Relaxed structures: Pa-3 PdSb2(111) on R-3m B6O(10-11)

1 cell of PdSb2(111) on 3 of B6O(10-11), with [1-10] along [10-1-2]; the film is strained by +1.3% and −4.8% in the plane and +2.2% along its normal. The learned potential PET-MAD placed the film on the substrate, for up to three pairs of terminations. DFT then relaxed up to 6 Å on each side of the interface, with the rest of the substrate held and the rest of the film rigid, and the same atoms of each slab alone.

The interface (144 B, 24 O, 16 Pd and 32 Sb atoms), relaxed in r2SCAN+rVV10:
216
Lattice="7.4477 4.5773 0 -7.9436 4.5773 0 0 0 44.8" pbc="T T F"
O -7.291 4.977 6.53
O -2.161 4.977 6.53
O 2.97 4.977 6.53
B -1.438 2.268 6.835
B -5.201 3.11 6.841
B -0.07 3.11 6.841
B 5.06 3.109 6.841
B -4.251 6.845 6.835
B 0.879 6.845 6.835
B 0.027 1.421 7.248
B -6.663 3.957 7.247
B -1.533 3.957 7.247
B 3.598 3.957 7.247
B -2.786 5.998 7.248
B 2.344 5.998 7.248
B -1.545 1.151 8.145
B -4.144 2.707 8.133
B -2.483 2.679 8.145
B 0.987 2.707 8.133
B 2.647 2.679 8.145
B -5.084 4.234 8.134
B 0.046 4.234 8.134
B 5.177 4.234 8.134
B -4.358 5.728 8.145
B 0.772 5.728 8.145
B -1.827 7.284 8.133
B -0.166 7.256 8.145
B -0.023 1.477 9.019
B -6.636 3.888 9.019
B -1.506 3.888 9.019
B 3.624 3.888 9.019
B -2.837 6.055 9.019
B 2.294 6.055 9.019
B -5.14 3.147 9.538
B -0.01 3.147 9.538
B 5.121 3.147 9.538
B -1.53 2.213 9.575
B 3.6 2.213 9.575
B 0.787 6.791 9.575
O 0.68 0.417 9.786
O -2.133 4.995 9.786
O 2.997 4.995 9.786
O -4.499 3.542 10.827
O 0.632 3.542 10.827
O 5.762 3.541 10.827
B -2.272 1.757 11.022
B 2.858 1.757 11.022
B 0.045 6.334 11.022
B 1.319 0.811 11.063
B -1.494 5.388 11.063
B 3.636 5.388 11.063
B -3.79 2.481 11.596
B 1.341 2.481 11.596
B -5.124 4.653 11.596
B 0.006 4.653 11.596
B 5.137 4.653 11.596
B -1.472 7.059 11.596
B -1.34 1.285 12.463
B 0.348 1.258 12.482
B -2.272 2.801 12.463
B 2.858 2.801 12.463
B -6.664 4.319 12.482
B -1.533 4.319 12.482
B 3.597 4.319 12.482
B -2.465 5.836 12.482
B 2.665 5.836 12.482
B -4.153 5.862 12.463
B 0.977 5.862 12.463
B 0.045 7.379 12.463
B -3.811 2.468 13.349
B 1.319 2.468 13.349
B -5.146 4.64 13.349
B -0.016 4.64 13.349
B 5.115 4.64 13.349
B -1.494 7.045 13.349
B 1.28 0.787 13.924
B -2.311 1.733 13.882
B 2.819 1.733 13.882
B -1.533 5.364 13.924
B 3.597 5.364 13.924
B 0.006 6.31 13.882
O -4.437 3.579 14.118
O 0.693 3.579 14.118
O 5.824 3.579 14.118
O -1.685 2.117 15.178
O 3.445 2.117 15.178
O 0.632 6.695 15.178
B 0.541 0.333 15.372
B -3.811 3.964 15.413
B 1.319 3.964 15.413
B 6.45 3.964 15.413
B -2.272 4.91 15.372
B 2.858 4.91 15.372
B -0.976 1.057 15.946
B -2.311 3.229 15.946
B 2.819 3.229 15.946
B -3.789 5.634 15.946
B 1.341 5.634 15.946
B 0.006 7.806 15.946
B 0.541 1.377 16.813
B -3.85 2.895 16.832
B 1.28 2.895 16.832
B -6.47 4.438 16.813
B -4.782 4.412 16.832
B -1.34 4.438 16.813
B 0.348 4.412 16.832
B 3.791 4.438 16.813
B 5.478 4.412 16.832
B -2.272 5.955 16.813
B 2.858 5.955 16.813
B -1.533 7.472 16.832
B -0.998 1.044 17.699
B -2.333 3.215 17.699
B 2.798 3.215 17.699
B -3.811 5.621 17.699
B 1.319 5.621 17.699
B -0.016 7.793 17.699
B 0.502 0.309 18.232
B -2.311 4.886 18.232
B 2.819 4.886 18.232
B -3.851 3.94 18.274
B 1.28 3.94 18.274
B 6.41 3.94 18.274
O -1.624 2.155 18.468
O 3.507 2.155 18.468
O 0.693 6.732 18.468
O -6.808 5.274 19.512
O -1.665 5.267 19.507
O 3.431 5.26 19.534
B -4.58 3.477 19.731
B 0.554 3.485 19.733
B 5.655 3.489 19.706
B -0.995 2.543 19.764
B -3.814 7.11 19.763
B 1.325 7.11 19.768
B -2.296 6.379 20.249
B 0.503 1.803 20.293
B -6.095 4.215 20.272
B -0.966 4.206 20.305
B 4.135 4.203 20.302
B 2.819 6.37 20.315
B 5.662 4.546 21.124
B -1.32 7.595 21.104
B -1.039 1.479 21.168
B -3.644 3.006 21.174
B -1.961 2.993 21.188
B 1.476 2.997 21.185
B 3.167 2.966 21.216
B -4.578 4.538 21.163
B 0.551 4.517 21.188
B -3.82 6.038 21.169
B 1.278 6.042 21.212
B 0.36 7.572 21.162
B -6.137 4.262 22.008
B -2.241 6.331 21.976
B 0.499 1.764 22.055
B -0.986 4.229 22.084
B 4.13 4.233 22.075
B 2.831 6.335 22.085
B -2.28 8.027 22.502
B -1.016 2.522 22.606
B 0.51 3.439 22.609
B -4.643 3.475 22.575
B -3.717 7.095 22.556
B 1.339 7.166 22.566
O 1.127 0.698 22.758
O -1.572 5.343 22.75
O 3.48 5.276 22.844
Pd 1.728 4.049 24.276
Sb -1.175 8.685 24.269
Pd -1.993 1.785 24.42
Pd -2.674 6.401 24.532
Pd -6.112 3.526 24.613
Sb -3.519 3.908 24.604
Sb -0.068 2.899 25.683
Sb 3.48 2.884 25.931
Sb 1.638 6.024 25.992
Sb -6.7 5.046 26.747
Sb -1.097 6.248 26.786
Sb 4.889 5.144 26.873
Sb -3.536 3.955 27.645
Pd -0.905 3.916 28.219
Pd -4.858 6.192 28.301
Pd -1.111 8.5 28.289
Pd 2.852 6.191 28.352
Sb 1.697 3.838 28.787
Sb -0.689 1.6 29.707
Sb 0.854 7.296 29.701
Sb -2.969 7.349 29.784
Sb -1.565 5.019 30.607
Sb -5.392 5.075 30.691
Sb 4.108 6.195 30.684
Sb 1.665 3.949 31.619
Pd 0.547 1.61 32.113
Pd -3.426 3.896 32.11
Pd 4.271 3.896 32.11
Pd 0.298 6.184 32.112
Sb -1.067 8.422 32.606
Sb -1.494 2.68 33.541
Sb -3.467 6.158 33.548
Sb 2.158 7.385 33.638
Sb 3.582 5.058 34.387
Sb 1.807 1.539 34.473
Sb -0.304 5.061 34.467
Sb -1.131 8.512 35.493
Pd 1.685 3.855 35.741
Pd -2.056 1.573 35.969
Pd -5.965 3.922 36.011
Pd -2.22 6.124 35.966
Sb -3.365 3.815 36.784
Sb 3.681 2.783 37.211
Sb 1.476 6.076 37.256
Sb -0.064 2.691 37.358
Sb 4.146 5.505 38.311
Sb -1.187 5.232 38.377
Sb -5.933 5.303 38.358

The strained slab of Pa-3 PdSb2(111) alone (16 Pd and 32 Sb atoms), relaxed in r2SCAN+rVV10:
48
Lattice="7.4477 4.5773 0 -7.9436 4.5773 0 0 0 28" pbc="T T F"
Sb -1.211 8.538 6.8
Pd -6.119 3.839 7.435
Pd 1.719 3.895 7.399
Pd -2.259 6.206 7.431
Pd -2.122 1.489 7.477
Sb -3.459 3.802 7.553
Sb 3.56 2.54 8.583
Sb 1.78 6.14 8.624
Sb -0.239 2.808 8.655
Sb -6.853 5.046 9.582
Sb -0.89 6.17 9.644
Sb 4.81 4.824 9.699
Sb -3.492 3.89 10.427
Pd -0.881 3.834 11.065
Pd -4.854 6.098 11.076
Pd 2.882 6.115 11.094
Pd -1.116 8.375 11.135
Sb 1.732 3.769 11.587
Sb -0.689 1.498 12.526
Sb 0.854 7.193 12.52
Sb -2.969 7.247 12.602
Sb -1.566 4.917 13.426
Sb -5.392 4.973 13.51
Sb 4.107 6.092 13.503
Sb 1.665 3.846 14.438
Pd 0.546 1.507 14.932
Pd -3.426 3.794 14.929
Pd 4.271 3.794 14.929
Pd 0.298 6.082 14.93
Sb -1.067 8.32 15.425
Sb -1.494 2.578 16.36
Sb -3.467 6.055 16.367
Sb 2.158 7.283 16.457
Sb 3.582 4.955 17.206
Sb 1.806 1.437 17.292
Sb -0.304 4.958 17.286
Sb -1.131 8.409 18.312
Pd 1.685 3.753 18.56
Pd -2.057 1.47 18.788
Pd -5.966 3.819 18.83
Pd -2.22 6.022 18.784
Sb -3.366 3.713 19.603
Sb 3.68 2.681 20.029
Sb 1.476 5.973 20.075
Sb -0.065 2.589 20.177
Sb 4.146 5.403 21.13
Sb -1.188 5.13 21.195
Sb -5.933 5.201 21.177

The interface (144 B, 24 O, 16 Pd and 32 Sb atoms), relaxed in r2SCAN+rVV10:
216
Lattice="7.4477 4.5773 0 -7.9436 4.5773 0 0 0 46.08" pbc="T T F"
O -7.291 4.977 7.001
O -2.161 4.977 7.001
O 2.97 4.977 7.001
B -1.438 2.268 7.306
B -5.201 3.11 7.312
B -0.07 3.11 7.312
B 5.06 3.109 7.312
B -4.251 6.845 7.306
B 0.879 6.845 7.306
B 0.027 1.421 7.719
B -6.663 3.957 7.718
B -1.533 3.957 7.718
B 3.598 3.957 7.718
B -2.786 5.998 7.719
B 2.344 5.998 7.719
B -1.545 1.151 8.616
B -4.144 2.707 8.604
B -2.483 2.679 8.616
B 0.987 2.707 8.604
B 2.647 2.679 8.616
B -5.084 4.234 8.605
B 0.046 4.234 8.605
B 5.177 4.234 8.605
B -4.358 5.728 8.616
B 0.772 5.728 8.616
B -1.827 7.284 8.604
B -0.166 7.256 8.616
B -0.023 1.477 9.49
B -6.636 3.888 9.49
B -1.506 3.888 9.49
B 3.624 3.888 9.49
B -2.837 6.055 9.49
B 2.294 6.055 9.49
B -1.53 2.213 10.046
B 3.6 2.213 10.046
B -5.14 3.147 10.009
B -0.01 3.147 10.009
B 5.121 3.147 10.009
B 0.787 6.791 10.046
O 0.68 0.417 10.257
O -2.133 4.995 10.257
O 2.997 4.995 10.257
O -4.499 3.542 11.298
O 0.632 3.542 11.298
O 5.762 3.541 11.298
B 1.319 0.811 11.534
B -2.272 1.757 11.493
B 2.858 1.757 11.493
B -1.494 5.388 11.534
B 3.636 5.388 11.534
B 0.045 6.334 11.493
B -3.79 2.481 12.067
B 1.341 2.481 12.067
B -5.124 4.653 12.067
B 0.006 4.653 12.067
B 5.137 4.653 12.067
B -1.472 7.059 12.067
B -1.34 1.285 12.934
B -2.272 2.801 12.934
B 2.858 2.801 12.934
B -4.153 5.862 12.934
B 0.977 5.862 12.934
B 0.045 7.379 12.934
B 0.348 1.258 12.953
B -6.664 4.319 12.953
B -1.533 4.319 12.953
B 3.597 4.319 12.953
B -2.465 5.836 12.953
B 2.665 5.836 12.953
B -3.811 2.468 13.82
B 1.319 2.468 13.82
B -5.146 4.64 13.82
B -0.016 4.64 13.82
B 5.115 4.64 13.82
B -1.494 7.045 13.82
B 1.28 0.787 14.395
B -2.311 1.733 14.353
B 2.819 1.733 14.353
B -1.533 5.364 14.395
B 3.597 5.364 14.395
B 0.006 6.31 14.353
O -4.437 3.579 14.589
O 0.693 3.579 14.589
O 5.824 3.579 14.589
O -1.685 2.117 15.648
O 3.445 2.117 15.648
O 0.632 6.695 15.648
B 0.541 0.333 15.843
B -2.272 4.91 15.843
B 2.858 4.91 15.843
B -3.811 3.964 15.884
B 1.319 3.964 15.884
B 6.45 3.964 15.884
B -0.976 1.057 16.417
B -2.311 3.229 16.417
B 2.819 3.229 16.417
B -3.789 5.634 16.417
B 1.341 5.634 16.417
B 0.006 7.806 16.417
B 0.541 1.377 17.284
B -3.85 2.895 17.303
B 1.28 2.895 17.303
B -6.47 4.438 17.284
B -4.782 4.412 17.303
B -1.34 4.438 17.284
B 0.348 4.412 17.303
B 3.791 4.438 17.284
B 5.478 4.412 17.303
B -2.272 5.955 17.284
B 2.858 5.955 17.284
B -1.533 7.472 17.303
B -0.998 1.044 18.17
B -2.333 3.215 18.17
B 2.798 3.215 18.17
B -3.811 5.621 18.17
B 1.319 5.621 18.17
B -0.016 7.793 18.17
B 0.502 0.309 18.703
B -3.851 3.94 18.745
B 1.28 3.94 18.745
B 6.41 3.94 18.745
B -2.311 4.886 18.703
B 2.819 4.886 18.703
O -1.624 2.155 18.939
O 3.507 2.155 18.939
O 0.693 6.732 18.939
O 1.13 0.698 19.993
O -1.682 5.269 19.995
O 3.449 5.272 19.988
B -1 2.537 20.239
B -4.59 3.486 20.196
B 0.538 3.484 20.203
B -3.81 7.115 20.227
B 1.317 7.118 20.228
B -2.271 8.062 20.198
B 0.499 1.8 20.776
B -6.111 4.213 20.769
B -0.983 4.208 20.778
B 4.15 4.209 20.761
B -2.311 6.376 20.771
B 2.816 6.379 20.76
B -1.038 1.465 21.649
B -3.658 3.009 21.639
B -1.974 2.985 21.649
B 1.469 3.008 21.648
B 3.152 2.982 21.623
B -4.59 4.529 21.641
B 0.533 4.529 21.65
B 5.667 4.529 21.644
B -3.853 6.038 21.627
B 1.269 6.043 21.625
B -1.343 7.588 21.645
B 0.338 7.568 21.628
B 0.521 1.742 22.549
B 4.1 4.244 22.517
B -6.151 4.253 22.541
B -2.296 6.317 22.545
B 2.827 6.321 22.516
B -1.025 4.252 22.553
B -0.993 2.538 23.031
B -4.636 3.453 23.034
B 5.617 3.452 23.039
B -3.822 7.104 22.984
B 1.307 7.122 22.984
B 0.496 3.456 23.062
O -6.784 5.285 23.286
O -1.662 5.286 23.293
O 3.458 5.279 23.257
Sb -1.758 2.055 25.077
Sb 3.456 2.285 25.098
Sb 0.816 6.643 25.097
Sb 1.17 3.884 25.219
Sb -4.155 3.435 25.264
Sb 5.806 3.849 25.279
Sb 1.046 0.691 26.982
Pd 3.342 5.113 27.004
Pd -0.377 2.903 27.137
Pd -4.269 5.257 27.169
Pd -0.536 7.455 27.162
Sb -1.689 5.147 27.632
Sb -2.288 1.744 28.598
Sb 3.62 2.938 28.585
Sb 1.449 6.195 28.556
Sb -1.244 8.63 29.443
Sb 0.951 2.866 29.532
Sb -4.837 4.041 29.501
Sb -1.717 5.206 30.483
Pd -2.846 2.857 30.974
Pd -6.818 5.148 30.973
Pd 0.876 5.148 30.977
Pd -3.094 7.436 30.975
Sb 3.469 5.087 31.47
Sb -0.875 1.668 32.403
Sb 0.794 7.442 32.396
Sb -4.974 6.299 32.479
Sb -3.53 3.995 33.303
Sb 0.307 4.042 33.379
Sb -1.851 7.434 33.386
Sb 3.415 5.199 34.314
Pd 2.289 2.838 34.812
Pd -1.675 5.148 34.757
Pd 6.032 5.146 34.796
Pd 2.022 7.431 34.812
Sb -6.776 5.076 35.489
Sb -1.644 2.873 36.184
Sb -3.595 6.328 36.214
Sb 0.221 6.111 36.336
Sb -4.28 2.828 37.28
Sb 1.715 3.835 37.253
Sb 5.563 4.137 37.257
Pd -0.345 2.791 38.431
Sb -6.805 5.131 38.382
Pd -4.126 5.125 38.451
Pd 3.552 5.156 38.469
Pd -0.56 7.319 38.475
Sb -1.597 4.994 39.11

The strained slab of Pa-3 PdSb2(111) alone (16 Pd and 32 Sb atoms), relaxed in r2SCAN+rVV10:
48
Lattice="7.4477 4.5773 0 -7.9436 4.5773 0 0 0 28" pbc="T T F"
Sb -4.675 6.558 6.799
Sb -1.442 2.069 6.858
Sb 0.723 6.889 6.861
Sb 1.507 4.157 7.816
Sb -4.095 2.88 7.941
Sb 5.239 3.974 7.911
Sb 1.01 0.7 8.419
Pd -0.379 2.896 9.222
Pd -4.312 5.273 9.198
Pd -0.524 7.48 9.196
Pd 3.368 5.192 9.407
Sb -1.696 5.156 9.656
Sb 3.549 2.879 10.701
Sb 1.363 6.31 10.713
Sb -2.171 1.756 10.794
Sb -1.218 8.598 11.534
Sb 0.908 2.867 11.626
Sb -4.866 4.11 11.598
Sb -1.747 5.227 12.572
Pd -2.877 2.879 13.062
Pd -6.848 5.169 13.062
Pd 0.845 5.169 13.066
Pd -3.124 7.457 13.064
Sb 3.439 5.108 13.559
Sb -0.905 1.689 14.491
Sb 0.764 7.463 14.485
Sb -5.004 6.32 14.568
Sb -3.56 4.016 15.392
Sb 0.277 4.063 15.468
Sb -1.882 7.455 15.475
Sb 3.385 5.22 16.403
Pd -1.705 5.169 16.846
Pd 2.259 2.859 16.901
Pd 6.002 5.167 16.885
Pd 1.992 7.452 16.901
Sb -6.806 5.097 17.578
Sb -1.674 2.894 18.273
Sb -3.626 6.349 18.303
Sb 0.191 6.133 18.425
Sb 1.685 3.856 19.342
Sb 5.532 4.158 19.346
Sb -4.31 2.849 19.369
Pd -0.375 2.812 20.52
Pd -4.157 5.146 20.54
Sb -6.835 5.152 20.471
Pd 3.522 5.178 20.558
Pd -0.59 7.34 20.563
Sb -1.627 5.015 21.199

The interface (144 B, 24 O, 16 Pd and 32 Sb atoms), relaxed in r2SCAN+rVV10:
216
Lattice="7.4477 4.5773 0 -7.9436 4.5773 0 0 0 46.08" pbc="T T F"
O -7.291 4.977 6.724
O -2.161 4.977 6.724
O 2.97 4.977 6.724
B -1.438 2.268 7.029
B -5.201 3.11 7.035
B -0.07 3.11 7.035
B 5.06 3.109 7.035
B -4.251 6.845 7.029
B 0.879 6.845 7.029
B 0.027 1.421 7.442
B -6.663 3.957 7.441
B -1.533 3.957 7.441
B 3.598 3.957 7.441
B -2.786 5.998 7.442
B 2.344 5.998 7.442
B -1.545 1.151 8.339
B -4.144 2.707 8.327
B -2.483 2.679 8.339
B 0.987 2.707 8.327
B 2.647 2.679 8.339
B -5.084 4.234 8.328
B 0.046 4.234 8.328
B 5.177 4.234 8.328
B -4.358 5.728 8.339
B 0.772 5.728 8.339
B -1.827 7.284 8.327
B -0.166 7.256 8.339
B -0.023 1.477 9.213
B -6.636 3.888 9.213
B -1.506 3.888 9.213
B 3.624 3.888 9.213
B -2.837 6.055 9.213
B 2.294 6.055 9.213
B -5.14 3.147 9.732
B -0.01 3.147 9.732
B 5.121 3.147 9.732
B -1.53 2.213 9.768
B 3.6 2.213 9.768
B 0.787 6.791 9.768
O 0.68 0.417 9.98
O -2.133 4.995 9.98
O 2.997 4.995 9.98
O -4.499 3.542 11.021
O 0.632 3.542 11.021
O 5.762 3.541 11.021
B -2.272 1.757 11.216
B 2.858 1.757 11.216
B 0.045 6.334 11.216
B 1.319 0.811 11.257
B -1.494 5.388 11.257
B 3.636 5.388 11.257
B -3.79 2.481 11.79
B 1.341 2.481 11.79
B -5.124 4.653 11.79
B 0.006 4.653 11.79
B 5.137 4.653 11.79
B -1.472 7.059 11.79
B -1.34 1.285 12.657
B 0.348 1.258 12.676
B -2.272 2.801 12.657
B 2.858 2.801 12.657
B -6.664 4.319 12.676
B -1.533 4.319 12.676
B 3.597 4.319 12.676
B -2.465 5.836 12.676
B 2.665 5.836 12.676
B -4.153 5.862 12.657
B 0.977 5.862 12.657
B 0.045 7.379 12.657
B -3.811 2.468 13.543
B 1.319 2.468 13.543
B -5.146 4.64 13.543
B -0.016 4.64 13.543
B 5.115 4.64 13.543
B -1.494 7.045 13.543
B 1.28 0.787 14.117
B -2.311 1.733 14.076
B 2.819 1.733 14.076
B -1.533 5.364 14.117
B 3.597 5.364 14.117
B 0.006 6.31 14.076
O -4.437 3.579 14.312
O 0.693 3.579 14.312
O 5.824 3.579 14.312
O -1.685 2.117 15.371
O 3.445 2.117 15.371
O 0.632 6.695 15.371
B 0.541 0.333 15.566
B -3.811 3.964 15.607
B 1.319 3.964 15.607
B 6.45 3.964 15.607
B -2.272 4.91 15.566
B 2.858 4.91 15.566
B -0.976 1.057 16.14
B -2.311 3.229 16.14
B 2.819 3.229 16.14
B -3.789 5.634 16.14
B 1.341 5.634 16.14
B 0.006 7.806 16.14
B 0.541 1.377 17.007
B -3.85 2.895 17.026
B 1.28 2.895 17.026
B -6.47 4.438 17.007
B -4.782 4.412 17.026
B -1.34 4.438 17.007
B 0.348 4.412 17.026
B 3.791 4.438 17.007
B 5.478 4.412 17.026
B -2.272 5.955 17.007
B 2.858 5.955 17.007
B -1.533 7.472 17.026
B -0.998 1.044 17.893
B -2.333 3.215 17.893
B 2.798 3.215 17.893
B -3.811 5.621 17.893
B 1.319 5.621 17.893
B -0.016 7.793 17.893
B 0.502 0.309 18.426
B -2.311 4.886 18.426
B 2.819 4.886 18.426
B -3.851 3.94 18.467
B 1.28 3.94 18.467
B 6.41 3.94 18.467
O -1.624 2.155 18.662
O 3.507 2.155 18.662
O 0.693 6.732 18.662
O 1.118 0.691 19.725
O -1.683 5.279 19.706
O 3.459 5.28 19.701
B -4.591 3.501 19.927
B 0.54 3.474 19.907
B 5.675 3.489 19.925
B -1.002 2.535 19.958
B 4.134 2.542 19.954
B 1.315 7.124 19.96
B 0.494 1.796 20.497
B -6.119 4.217 20.504
B -0.97 4.217 20.454
B 4.152 4.215 20.485
B -2.319 6.381 20.493
B 2.832 6.393 20.46
B 1.48 3.01 21.335
B 0.556 4.541 21.322
B -1.047 1.475 21.407
B -3.643 3.03 21.365
B -1.96 3.003 21.363
B 3.16 2.991 21.356
B -4.59 4.546 21.382
B 5.663 4.53 21.375
B 1.294 6.049 21.351
B -3.857 6.053 21.369
B -1.355 7.581 21.376
B 0.333 7.56 21.4
B -0.992 4.277 22.183
B 2.86 6.336 22.187
B 0.514 1.776 22.269
B -6.139 4.239 22.267
B 4.106 4.237 22.251
B -2.328 6.334 22.271
B 0.511 3.481 22.725
B 1.371 7.122 22.726
B 4.087 2.541 22.783
B -0.972 2.601 22.761
B -4.654 3.436 22.755
B 5.592 3.438 22.771
O -1.62 5.304 22.947
O 3.492 5.307 22.947
O 1.169 0.729 23.033
Pd 2.836 1.887 24.431
Pd 6.59 4.353 24.385
Pd -1.438 3.838 24.618
Pd 2.303 6.618 24.631
Sb 1.374 4.119 24.743
Sb 4.649 3.141 25.693
Sb 0.3 7.492 25.824
Sb -1.163 1.805 25.993
Sb -2.125 5.257 26.704
Sb -5.859 5.277 26.8
Sb 3.641 6.434 26.891
Sb 1.159 4.114 27.71
Pd 0.103 1.791 28.333
Pd -3.907 4.125 28.304
Pd 3.787 4.098 28.252
Pd -0.197 6.353 28.262
Sb 6.397 4.03 28.787
Sb -1.925 2.898 29.704
Sb -3.964 6.357 29.71
Sb 1.699 7.529 29.787
Sb 3.103 5.199 30.611
Sb 1.328 1.797 30.687
Sb -0.723 5.255 30.695
Sb 6.334 4.129 31.623
Pd -2.481 1.787 32.115
Pd -6.452 4.076 32.113
Pd 1.242 4.076 32.113
Pd -2.729 6.367 32.117
Sb -3.846 4.025 32.609
Sb 3.198 2.873 33.533
Sb 1.178 6.354 33.537
Sb -0.614 2.942 33.611
Sb 0.814 0.627 34.421
Sb 4.39 5.244 34.488
Sb -1.48 6.312 34.5
Sb -3.908 4.135 35.492
Pd 6.357 4.028 35.82
Pd 2.421 6.345 35.942
Pd 2.649 1.793 35.973
Pd -1.288 4.05 35.956
Sb 1.309 4.017 36.545
Sb -1.163 1.698 37.264
Sb 0.37 7.472 37.268
Sb 4.528 3.015 37.456
Sb 3.503 5.588 38.343
Sb 1.444 1.209 38.354
Sb -1.23 5.34 38.352
Sb 1.192 4.033 39.423

The strained slab of Pa-3 PdSb2(111) alone (16 Pd and 32 Sb atoms), relaxed in r2SCAN+rVV10:
48
Lattice="7.4477 4.5773 0 -7.9436 4.5773 0 0 0 28" pbc="T T F"
Pd 6.234 3.936 6.551
Sb 0.434 4.348 6.684
Pd 2.237 6.308 6.678
Pd 1.806 2.12 6.891
Pd -2.15 3.693 7.051
Sb -0.787 1.583 7.723
Sb 4.061 3.166 7.71
Sb 0.307 7.517 7.802
Sb 3.792 6.615 8.662
Sb -2.275 5.58 8.775
Sb -5.919 5.198 8.967
Sb 1.015 4.259 9.549
Pd 3.669 4.21 10.16
Pd 0.038 1.828 10.285
Pd -3.898 4.156 10.293
Pd -0.281 6.493 10.268
Sb 6.259 4.113 10.767
Sb -1.97 2.961 11.678
Sb -4.009 6.42 11.685
Sb 1.654 7.591 11.761
Sb 3.058 5.262 12.585
Sb 1.283 1.86 12.661
Sb -0.768 5.317 12.668
Sb 6.288 4.191 13.597
Pd -2.526 1.85 14.089
Pd -6.497 4.138 14.087
Pd 1.197 4.139 14.087
Pd -2.774 6.429 14.091
Sb -3.891 4.088 14.584
Sb 3.153 2.936 15.507
Sb 1.133 6.416 15.511
Sb -0.659 3.005 15.585
Sb 0.769 0.69 16.395
Sb 4.345 5.306 16.462
Sb -1.526 6.375 16.474
Sb -3.953 4.197 17.466
Pd 6.312 4.091 17.794
Pd 2.604 1.856 17.947
Pd -1.333 4.112 17.93
Pd 2.376 6.408 17.916
Sb 1.264 4.08 18.52
Sb -1.208 1.76 19.238
Sb 0.325 7.535 19.242
Sb 4.483 3.078 19.43
Sb 1.399 1.272 20.328
Sb -1.275 5.403 20.326
Sb 3.458 5.651 20.317
Sb 1.147 4.096 21.397
